Crystal record: BaSr3Mg2S4Br4 (Amm2)

This crystal was derived from Ba2MgS2Br2 (I4/mmm; itself a constructed crystal) by replacing 75% of the Ba by Sr in an ordered pattern.

How was it computed?
Structure relaxed by HSE06 in the program VASP. Relaxed separately: r2SCAN (VASP) and the machine-learned potential PET-MAD-S 1.6.

Computing times, on virtual CPUs of a shared Intel Xeon server
Method | k-points | One run
HSE06 (VASP) | 2×2×2 | 7.3 min on 12 CPUs
r2SCAN (VASP) | 4×4×4 | 2.9 min on 8 CPUs
TASK (VASP) | 4×4×4 | 8.3 min on 2 CPUs
DD-RSH-CAM (VASP) | 2×2×2 | 2.3 min on 16 CPUs
PET-MAD-S 1.6 | n/a | under 1 s on 1 CPU
One run is the wall time to compute the 14-atom cell from scratch, at fixed geometry with those k-points, plus any analysis of its bands, orbitals and charges, which differs between methods. One run of DD-RSH-CAM (VASP) leaves out the run for its permittivity. Semilocal runs correct the energies, forces and stresses of HSE06 (VASP) for a coarse k-mesh, and a single run's time leaves them out.

A machine-learned potential finds that this structure, once disturbed, distorts and gains at least 7 meV per atom. The formation energy's elemental references include the Br2 molecule and the S8 molecule. The HSE06 k-mesh is coarse, which can put its gap about 0.1 eV off.

Where are the atoms?
{"space_group": "Amm2 (No. 38)", "abc_angstrom": [6.958, 6.957, 16.028], "angles": [90, 90, 90], "sites": [["Mg", "2a", 0, 0, 0.0035], ["Mg", "2b", 0.5, 0, 0.5041], ["S", "8f", 0.2524, 0.2484, 0.0016], ["Br", "2a", 0, 0, 0.8132], ["Br", "2b", 0.5, 0, 0.3136], ["Br", "2b", 0.5, 0, 0.6869], ["Br", "2a", 0, 0, 0.1776], ["Sr", "2a", 0, 0, 0.6146], ["Sr", "2b", 0.5, 0, 0.1165], ["Sr", "2b", 0.5, 0, 0.8861], ["Ba", "2a", 0, 0, 0.3776]]}

What does the calculation predict?
Property | Method and value
Band gap (eV) | HSE06 gives 3.52, r2SCAN gives 3.05
Formation energy (eV/atom) | HSE06 gives −2.063, r2SCAN gives −2.214, PET-MAD-S 1.6 gives −2.243
Volume per atom (Å³) | HSE06 gives 27.71, r2SCAN gives 27.67, PET-MAD-S 1.6 gives 27.62

In HSE06 the gap is direct in this ordered cell; the valence edge is mainly S p.

What is known of its stability?
At 0 K, PET-MAD-S 1.6 finds it unstable, with imaginary vibration at the zone centre (down to 47i cm⁻¹).